Relaxed surfaces of Mg10Bi2Te7 (C2)

Miller indices refer to the conventional cell with roughly a = 19.5 Å, b = 6.6 Å, c = 10.3 Å, beta = 108.4°. A slab's termination, or an adsorbate's site, needn't be the most stable one. Unless it was free, the lattice is the bulk crystal's, which may come from another functional.

A (30-2) slab (10 Bi, 50 Mg and 35 Te atoms), relaxed in r2SCAN+rVV10:
95
Lattice="6.563 0 0 0 41.4417 0 0 0 23.7862" pbc="T T F"
Bi 1.618 39.21 6.915
Bi 1.582 2.357 6.958
Te 1.768 25.157 7.025
Te 1.656 20.638 7.088
Te 1.766 34.698 7.076
Mg 3.134 0.072 7.239
Te 1.658 16.061 7.151
Te 1.438 29.918 7.244
Te 1.686 6.969 7.338
Te 1.687 11.501 7.256
Mg 0.293 27.338 7.646
Mg 0.312 32.5 7.66
Mg 0.372 22.941 7.772
Mg 0.22 0.043 7.934
Mg 0.378 13.784 7.919
Mg 0.372 36.896 7.874
Mg 0.398 4.671 7.993
Mg 0.358 9.247 7.983
Mg 0.485 18.361 7.977
Mg 3.123 20.788 9.432
Mg 2.966 2.442 9.507
Mg 3.112 15.977 9.505
Te 4.829 23.001 9.532
Mg 3.111 25.229 9.46
Bi 4.752 27.54 9.483
Mg 3.138 29.918 9.484
Mg 6.277 29.925 9.485
Bi 4.734 32.305 9.456
Mg 3.13 34.638 9.498
Mg 2.973 39.073 9.472
Mg 3.216 6.919 9.626
Mg 3.157 11.512 9.597
Te 4.74 18.38 9.575
Te 4.797 36.913 9.643
Te 4.617 0.033 9.696
Te 4.785 4.598 9.692
Te 4.789 9.23 9.712
Te 4.82 13.768 9.654
Mg 6.409 23.07 11.836
Te 1.578 25.286 11.843
Mg 6.418 27.495 11.798
Te 1.457 29.945 11.83
Mg 6.366 32.37 11.789
Te 1.532 2.252 11.935
Te 1.578 11.551 11.943
Bi 1.544 16.062 11.932
Mg 3.067 18.418 11.893
Mg 6.463 18.418 11.893
Bi 1.544 20.775 11.854
Te 1.532 34.585 11.851
Mg 6.449 36.845 11.875
Te 1.489 39.139 11.893
Mg 6.449 41.433 11.911
Mg 6.366 4.467 11.997
Te 1.457 6.892 11.956
Mg 6.418 9.342 11.988
Mg 6.409 13.767 11.95
Te 4.82 23.069 14.132
Te 4.789 27.607 14.074
Te 4.785 32.239 14.094
Te 4.617 36.804 14.09
Te 4.797 41.365 14.143
Te 4.74 18.457 14.211
Mg 3.157 25.325 14.19
Mg 3.216 29.918 14.16
Mg 3.13 2.199 14.289
Bi 4.734 4.532 14.33
Mg 3.138 6.919 14.302
Mg 6.277 6.912 14.302
Bi 4.752 9.297 14.303
Mg 3.111 11.608 14.326
Te 4.829 13.836 14.254
Mg 3.112 20.86 14.281
Mg 2.966 34.395 14.279
Mg 2.973 39.206 14.314
Mg 3.123 16.049 14.354
Mg 0.485 18.476 15.809
Mg 0.358 27.59 15.803
Mg 0.398 32.166 15.794
Mg 0.378 23.053 15.867
Mg 0.22 36.794 15.852
Mg 0.372 41.383 15.912
Mg 0.372 13.896 16.014
Mg 0.312 4.337 16.126
Mg 0.293 9.499 16.14
Te 1.686 29.868 16.448
Te 1.438 6.919 16.542
Te 1.687 25.336 16.53
Mg 3.134 36.765 16.547
Te 1.658 20.776 16.635
Te 1.766 2.139 16.71
Te 1.656 16.199 16.698
Te 1.768 11.68 16.761
Bi 1.582 34.48 16.828
Bi 1.618 39.069 16.871

A (023) slab (10 Bi, 50 Mg and 35 Te atoms), relaxed in r2SCAN+rVV10 with the first 19 atoms held:
95
Lattice="15.3201 0 0 -7.006 17.6513 0 0 0 23.8616" pbc="T T F"
Mg 8.913 13.73 11.85
Mg 3.414 2.004 11.879
Mg 9.092 2.934 11.852
Te 7.644 5.417 11.897
Te 3.442 7.378 11.926
Te -0.717 9.32 11.91
Bi 10.344 11.271 11.914
Te 6.15 13.329 11.919
Te -2.221 17.212 11.941
Mg 0.543 17.596 11.896
Te 0.662 1.462 12.012
Bi 11.84 3.495 11.961
Mg -0.685 3.927 11.972
Mg 10.483 5.994 11.973
Mg 6.184 7.89 11.994
Mg 2.137 9.849 11.994
Mg -2.166 11.804 11.956
Te 2.019 15.235 12
Mg 4.753 15.742 11.973
Bi 0.66 1.399 6.901
Te 3.486 7.108 7.109
Bi -0.743 9.247 7.106
Te 10.204 11.197 7.12
Te 11.96 3.4 7.231
Te 7.586 5.28 7.16
Te 6.198 13.053 7.243
Te 1.947 15.077 7.196
Te -2.255 16.936 7.235
Mg 13.304 0.994 7.267
Mg 2.087 9.391 7.64
Mg -2.475 11.396 7.663
Mg 3.296 1.47 7.917
Mg -0.596 3.745 7.86
Mg 6.074 7.445 7.855
Mg 8.805 13.368 7.934
Mg 0.371 17.163 7.912
Mg 4.511 14.993 8.032
Mg 10.126 5.389 8.058
Mg 0.047 10.744 9.431
Mg 0.165 0.168 9.541
Mg 6.838 3.923 9.457
Mg 2.786 6.012 9.543
Mg -1.463 7.867 9.486
Mg 9.702 9.865 9.508
Te 5.587 17.149 9.518
Bi 8.343 1.511 9.568
Mg 11.154 1.993 9.626
Te 4.07 3.491 9.621
Te 11.09 7.397 9.639
Bi 2.805 11.312 9.631
Mg 5.597 11.756 9.642
Te -1.44 13.246 9.592
Mg 1.409 13.808 9.617
Mg -2.863 15.717 9.643
Te 6.948 9.282 9.69
Te -5.625 15.299 9.674
Te 0.039 5.519 9.798
Te 6.869 9.492 14.137
Te 8.335 1.554 14.223
Bi 4.204 3.524 14.176
Te -0.077 5.481 14.233
Mg 2.692 5.93 14.192
Mg -4.18 12.79 14.187
Bi -1.384 13.348 14.236
Te -5.674 15.234 14.225
Te 5.494 17.169 14.21
Mg 15.223 0.049 14.339
Te 11.047 7.395 14.316
Mg -1.509 7.894 14.315
Mg 9.632 9.817 14.263
Te 2.776 11.313 14.273
Mg -2.825 15.821 14.35
Mg 11.201 1.986 14.373
Mg 1.423 13.786 14.392
Mg 7.016 4.122 14.454
Mg 5.568 12.037 14.492
Mg 3.153 1.568 15.898
Mg -0.987 3.531 15.968
Mg 10.157 5.384 16
Mg 1.771 9.474 15.994
Mg 0.311 17.22 15.966
Mg 6.237 7.714 16.074
Mg -2.094 11.398 16.127
Mg 4.719 15.238 16.13
Mg 8.486 13.485 16.202
Mg 4.831 4.895 16.527
Te 10.422 11.375 16.506
Te 3.463 7.342 16.588
Te 0.532 1.374 16.661
Te 11.735 3.296 16.748
Te -0.801 9.079 16.727
Te 1.995 15.247 16.652
Te -2.293 17.138 16.713
Bi 7.533 5.396 17.054
Bi 5.971 12.979 17.121

A (62-1) slab (10 Bi, 50 Mg and 35 Te atoms), relaxed in r2SCAN+rVV10 with the first 19 atoms held:
95
Lattice="13.8596 0 0 -4.6542 19.5115 0 0 0 23.8599" pbc="T T F"
Mg 6.885 0.012 11.85
Te 9.249 1.647 11.896
Mg 2.333 3.33 11.924
Bi 0.062 8.109 11.9
Te 9.227 8.133 11.907
Mg 2.408 9.714 11.855
Te 0.004 14.646 11.924
Te 9.308 14.711 11.94
Mg 2.347 16.17 11.88
Mg 6.931 16.206 11.923
Te 0.068 1.68 11.972
Bi 4.624 1.671 11.97
Mg 11.633 3.249 11.981
Mg 6.91 3.366 11.96
Te 4.684 8.1 11.965
Mg -2.267 9.768 11.954
Mg 6.874 9.822 12.01
Te 4.64 14.581 11.988
Mg -2.252 16.287 11.982
Bi -0.023 1.546 6.893
Te 9.245 1.478 7.144
Te 0.09 7.94 7.1
Te 4.516 7.904 7.136
Bi 9.229 8.046 7.123
Te 4.484 1.628 7.208
Te 0 14.401 7.248
Te 4.66 14.51 7.197
Te 9.225 14.55 7.179
Mg 2.228 0.058 7.278
Mg -2.175 9.293 7.66
Mg 6.737 9.381 7.651
Mg 2.138 3.148 7.831
Mg 11.501 2.795 7.894
Mg 2.311 9.277 7.91
Mg 2.326 15.682 7.905
Mg 6.93 15.823 7.914
Mg 6.985 2.682 8.022
Mg -2.302 15.595 7.986
Mg 13.761 0.24 9.542
Mg 9.268 6.463 9.488
Mg -0.016 6.579 9.514
Mg 9.145 9.727 9.455
Te -2.396 17.93 9.549
Mg 4.669 19.461 9.46
Mg 4.624 0.053 9.627
Te 6.928 4.885 9.62
Mg 4.684 6.619 9.578
Te -2.324 11.408 9.586
Te 2.35 11.433 9.638
Mg 0.042 12.982 9.634
Mg 4.636 13.071 9.574
Mg 9.171 13.115 9.576
Bi 2.288 17.916 9.556
Te 11.587 4.847 9.692
Te 2.343 5.046 9.735
Bi 6.895 11.418 9.651
Te 6.981 17.922 9.705
Te 11.558 5.001 14.135
Te 2.392 4.878 14.238
Te 6.975 4.934 14.23
Mg 0.097 6.475 14.243
Mg -0.021 9.806 14.175
Te 2.358 11.411 14.213
Bi -2.307 11.492 14.24
Te -2.278 17.924 14.217
Te 2.325 17.952 14.213
Bi 6.877 17.977 14.197
Mg -4.588 19.509 14.205
Te 6.988 11.358 14.34
Mg 4.739 12.984 14.332
Mg 0.013 13.136 14.345
Mg 9.214 13.069 14.306
Mg 4.617 0.085 14.393
Mg 9.236 6.584 14.366
Mg 9.26 0.218 14.461
Mg 4.658 6.676 14.512
Mg 6.947 15.761 15.938
Mg 2.494 2.807 15.984
Mg 6.983 2.814 15.989
Mg -2.323 15.763 15.952
Mg 2.413 15.778 15.973
Mg 11.417 3.112 16.075
Mg 11.354 9.417 16.125
Mg 6.822 9.209 16.181
Mg 2.674 9.303 16.175
Te 0.034 8.215 16.483
Mg 6.92 19.508 16.542
Te -0.017 1.663 16.553
Te 4.652 14.454 16.673
Te 9.249 14.51 16.684
Te 0.064 14.645 16.662
Te 4.706 1.471 16.781
Te 9.224 7.92 16.753
Bi 9.291 1.544 17.075
Bi 4.684 7.739 17.125

A (20-1) slab (8 Bi, 40 Mg and 28 Te atoms), relaxed in r2SCAN+rVV10 with the first 36 atoms held:
76
Lattice="12.1885 0 0 -3.5339 12.6414 0 0 0 30.6757" pbc="T T F"
Mg 5.184 1.607 11.727
Mg 4.341 4.625 11.727
Mg 3.417 7.928 11.727
Mg 2.574 10.946 11.727
Bi 7.002 3.693 12.2
Bi 5.235 10.014 12.2
Mg 8.731 5.897 12.592
Mg 6.964 12.218 12.592
Te -0.913 4.845 13.143
Te -2.68 11.166 13.143
Mg 2.492 0.751 13.538
Mg 0.725 7.072 13.538
Te 3.443 6.155 13.991
Te 1.676 12.476 13.991
Mg 7.06 2.009 14.491
Mg 5.293 8.33 14.491
Te 9.624 0.969 14.861
Te 7.857 7.29 14.861
Mg 11.313 3.126 15.338
Mg 9.546 9.447 15.338
Te 1.731 2.236 15.781
Te -0.036 8.556 15.781
Mg 3.498 4.349 16.224
Mg 1.731 10.669 16.224
Te 6.061 3.381 16.701
Te 4.294 9.701 16.701
Mg 7.714 5.6 17.071
Mg 5.947 11.92 17.071
Te 10.423 4.699 17.572
Te 8.656 11.02 17.572
Mg 1.85 0.571 18.024
Mg 0.083 6.892 18.024
Te 2.638 5.838 18.419
Te 0.871 12.159 18.419
Mg 6.036 1.736 18.97
Mg 4.269 8.057 18.97
Te 7.662 3.915 7.401
Te 6.005 10.183 7.625
Te -1.651 11.06 8.315
Te -0.069 4.819 8.393
Mg 9.454 5.493 8.495
Mg 7.977 11.842 8.459
Mg 3.157 0.522 9.355
Mg 1.459 6.798 9.398
Te 5.995 0.104 9.479
Te 4.223 6.363 9.536
Mg 7.725 2.562 9.657
Mg 4.99 11.572 9.685
Mg 6.158 8.414 9.767
Te 10.363 1.108 10.231
Te 8.731 7.509 10.337
Mg -0.139 3.47 10.774
Mg -1.861 9.759 10.792
Bi 2.494 2.449 11.256
Bi 0.76 8.793 11.264
Bi 6.932 7.122 19.347
Bi 8.67 0.791 19.353
Mg 10.485 2.943 19.886
Mg 9.6 6.252 19.928
Mg 8.827 9.217 19.853
Mg 7.738 12.506 19.871
Bi 0.988 1.963 20.383
Bi -0.656 8.259 20.469
Mg 2.866 4.369 20.675
Mg 1 10.684 20.88
Mg 5.074 11.241 21.115
Te 5.274 3.033 21.287
Mg 6.999 5.117 21.283
Te 3.336 9.238 21.334
Te 7.694 10.624 22.014
Te 9.604 4.426 22.1
Mg -2.318 12.258 22.101
Mg -0.194 5.974 22.186
Mg 2.982 2.153 22.706
Te 0.086 12.121 23.22
Te 2.069 4.844 23.252

A (10-1) slab (6 Bi, 30 Mg and 21 Te atoms), relaxed in r2SCAN+rVV10 with the first 31 atoms held:
57
Lattice="6.563 0 0 0 18.9826 0 0 0 31.1746" pbc="T T F"
Te 1.651 12.285 11.671
Mg 3.247 2.911 11.755
Mg 6.511 10.148 12.244
Te 4.844 0.558 12.313
Te 1.562 7.811 12.847
Mg 3.229 17.203 12.917
Mg 6.529 5.457 13.406
Te 4.932 15.066 13.489
Mg 3.234 12.871 13.917
Te 1.658 3.32 14.006
Mg 0.035 1.12 14.518
Bi 4.892 10.662 14.527
Mg 3.277 8.369 15.087
Mg 6.411 8.369 15.087
Te 1.594 17.86 15.087
Bi 4.892 6.076 15.647
Mg 0.035 15.617 15.656
Te 1.658 13.418 16.168
Mg 3.234 3.866 16.257
Te 4.932 1.672 16.685
Mg 6.529 11.28 16.768
Te 1.562 8.926 17.327
Mg 3.229 18.517 17.257
Mg 6.511 6.589 17.93
Te 4.844 16.18 17.861
Mg 3.247 13.826 18.42
Te 1.651 4.452 18.503
Mg 6.516 2.257 18.931
Te 4.939 11.688 19.02
Bi 1.61 0.048 19.541
Mg 3.317 9.489 19.532
Mg 3.303 1.646 7.718
Te 4.777 18.34 7.866
Te 5.119 13.797 8.822
Mg 3.562 15.996 8.99
Bi 1.436 2.536 9.495
Mg 6.504 0.09 9.986
Te 5.086 9.386 9.967
Mg 3.782 11.753 10.033
Mg 3.001 0.065 10.17
Bi 1.481 16.723 10.697
Te 5.052 4.928 11.1
Mg 6.464 14.426 11.177
Mg 3.884 7.346 11.311
Mg 3.786 5.046 20.149
Mg 0.042 16.718 20.096
Te 5.051 7.411 20.152
Mg 3.219 16.808 20.154
Bi 1.74 14.45 20.827
Mg 3.686 0.837 21.237
Te 5.225 3.014 21.294
Mg 0.06 12.08 21.292
Te 1.654 9.904 21.683
Mg 3.296 12.001 21.764
Te 4.988 17.492 22.27
Mg 3.92 14.992 22.666
Te 5.167 12.794 23.554

A (201) slab (8 Bi, 40 Mg and 28 Te atoms), relaxed in r2SCAN+rVV10 with the first 26 atoms held:
76
Lattice="13.1261 0 0 3.2815 16.24 0 0 0 26.1809" pbc="T T F"
Mg 6.598 12.98 11.009
Mg 13.161 12.98 11.009
Te 4.932 15.195 11.315
Te 11.495 15.195 11.315
Mg 3.234 1.256 11.62
Mg 9.797 1.256 11.62
Te 1.658 3.547 11.962
Te 8.221 3.547 11.962
Mg 3.247 5.786 12.433
Mg 9.81 5.786 12.433
Bi 8.173 8.095 12.705
Bi 14.736 8.095 12.705
Mg 3.229 10.403 13.09
Mg 9.792 10.403 13.09
Te 8.157 12.661 13.301
Te 14.72 12.661 13.301
Mg 3.229 14.919 13.511
Mg 9.792 14.919 13.511
Bi 4.892 0.987 13.896
Bi 11.455 0.987 13.896
Mg 6.529 3.296 14.168
Mg 13.092 3.296 14.168
Te 4.939 5.536 14.639
Te 11.502 5.536 14.639
Mg 6.516 7.827 14.982
Mg 13.079 7.827 14.982
Te 7.335 4.084 7.165
Te 1.921 3.985 7.365
Bi 8.056 8.736 7.885
Bi 14.489 9.025 7.925
Mg 2.483 6.509 8.039
Mg 4.615 3.972 8.089
Mg 8.925 6.083 8.195
Te 7.886 13.311 8.56
Te 14.502 13.526 8.653
Mg 9.346 11.053 8.794
Mg 2.8 11.257 8.85
Te 11.29 1.759 9.285
Te 4.888 1.457 9.372
Mg 7.268 2.863 9.542
Mg 13.276 3.702 9.594
Mg 9.403 15.268 9.568
Mg 15.858 15.648 9.675
Te 11.321 6.018 9.958
Te 4.719 6.195 10.009
Mg 6.552 8.406 10.305
Mg 9.671 8.357 10.265
Mg 13.064 8.378 10.34
Mg 3.038 8.496 10.276
Te 4.845 10.734 10.738
Te 11.378 10.725 10.74
Te 11.447 10.093 15.286
Te 4.932 10.164 15.268
Mg 13.131 12.297 15.606
Mg 6.489 12.485 15.649
Te 11.362 14.521 15.808
Mg 9.837 0.54 16.119
Te 4.686 14.748 16.087
Mg 6.376 0.762 16.242
Mg 2.76 5.416 16.291
Mg 9.355 5.434 16.297
Mg 3.342 0.701 16.353
Mg 12.768 1.008 16.509
Te 8.214 2.925 16.459
Te 1.618 2.942 16.554
Mg 2.76 9.782 16.914
Mg 9.25 9.764 16.91
Te 7.926 7.431 17.374
Te 14.525 7.469 17.352
Mg 9.346 14.138 17.823
Te 7.892 11.87 17.943
Mg 15.486 14.305 17.85
Te 14.441 11.825 17.975
Bi 11.079 0.495 18.788
Mg 8.175 0.841 18.752
Bi 5.302 0.388 18.851

A (31-1) slab (6 Bi, 30 Mg and 21 Te atoms), relaxed in r2SCAN+rVV10 with the first 19 atoms held:
57
Lattice="12.1928 0 0 4.3114 11.4005 0 0 0 27.1393" pbc="T T F"
Mg 9.588 6.711 11.724
Mg 12.09 2.85 11.797
Mg 6.944 10.456 11.757
Te 2.475 1.835 12.118
Te 12.132 5.621 12.118
Te 9.536 9.462 12.195
Mg 14.726 10.337 13.186
Mg 7.759 2.529 13.313
Mg 5.13 6.448 13.27
Te 7.792 5.413 13.601
Bi 5.143 9.289 13.6
Te 10.391 1.687 13.665
Mg 3.362 2.398 14.724
Mg 12.916 6.138 14.751
Mg 10.32 10.085 14.797
Te 12.974 9.022 15.084
Te 5.961 1.442 15.151
Bi 3.378 5.194 15.151
Mg 3.443 7.988 15.416
Te 3.61 2.608 7.456
Te 10.609 10.131 7.522
Te 13.226 6.362 7.609
Mg 13.38 3.682 7.94
Mg 8.239 11.363 7.897
Mg 10.761 7.464 8.029
Bi 8.633 5.925 8.983
Te 6.129 9.939 8.999
Te 11.365 2.182 9.078
Mg 8.78 3.105 9.086
Mg 6.192 7.226 9.105
Mg 15.883 10.927 9.674
Mg 4.179 2.93 10.173
Mg 11.183 10.557 10.216
Mg 13.832 6.805 10.283
Te 4.314 5.809 10.546
Bi 6.808 1.938 10.65
Te 13.774 9.574 10.636
Mg 6.951 4.719 11.048
Mg 5.979 9.937 16.315
Mg 11.145 2.235 16.419
Te 8.515 8.753 16.419
Mg 8.509 5.956 16.524
Te 1.627 1.301 16.588
Te 11.148 5.06 16.571
Mg 7.089 2.122 17.741
Mg 4.357 5.794 17.877
Mg 13.761 9.721 17.944
Te 4.212 8.633 18.009
Te 6.884 4.823 18.316
Bi 9.688 1.144 18.494
Mg 3.032 2.361 18.72
Mg 12.629 6.098 18.729
Mg 9.804 9.471 18.743
Te 5.131 0.752 19.506
Te 2.581 4.779 19.779
Mg 12.084 11.299 19.995
Bi 12.051 8.481 20.074

A (310) slab (6 Bi, 30 Mg and 21 Te atoms), relaxed in r2SCAN+rVV10 with the first 19 atoms held:
57
Lattice="10.2757 0 0 -3.0641 13.5166 0 0 0 27.3346" pbc="T T F"
Mg 7.212 6.457 11.727
Te -1 4.501 12.149
Bi -2.017 9.013 12.227
Te -3.016 13.457 12.231
Mg 1.028 2.517 12.601
Mg 0.099 7.149 12.608
Mg -0.939 11.606 12.564
Bi 6.164 1.334 13.643
Te 5.148 5.917 13.655
Te 4.099 10.338 13.704
Mg 5.152 12.91 13.968
Mg 7.212 3.959 14.077
Mg 6.207 8.57 14.145
Te 2.074 2.795 15.172
Te 1.125 7.252 15.203
Te -0.042 11.773 15.22
Mg 4.048 0.84 15.481
Mg 2.022 9.892 15.531
Mg 3.119 5.345 15.607
Bi 1.026 0.242 7.311
Mg 7.126 11.241 7.354
Te -0.087 4.715 7.56
Te -1.079 9.416 7.66
Mg 1.379 2.703 8.6
Mg -0.315 11.96 8.605
Mg 0.065 7.118 8.749
Te 7.17 1.58 9.032
Bi 6.178 6.196 9.057
Te 5.099 10.786 9.113
Mg 8.099 4.138 9.324
Mg 6.236 13.432 9.523
Mg 7.077 8.822 9.603
Te 2.04 7.58 10.672
Te 3.059 3.035 10.792
Mg 4.098 5.66 10.84
Mg 5.242 1.232 10.869
Te 1.213 12.101 10.875
Mg 3.172 10.115 11.021
Mg 7.325 1.671 16.117
Bi 8.359 4.229 16.743
Te 7.269 8.667 16.744
Te 6.254 13.216 16.694
Mg -0.893 6.865 17.118
Mg -1.975 11.223 17.134
Mg 0.173 2.334 17.184
Mg 4.931 8.207 18.042
Mg 6.066 3.825 18.211
Mg 4.013 12.484 18.154
Te 5.252 1.131 18.267
Te 4.017 5.599 18.315
Bi 2.941 10.027 18.308
Mg 2.759 0.429 19.347
Mg 1.529 5.044 19.422
Mg 0.548 9.511 19.541
Te 0.989 2.412 19.835
Te -1.328 11.496 19.814
Te -0.337 6.945 19.853
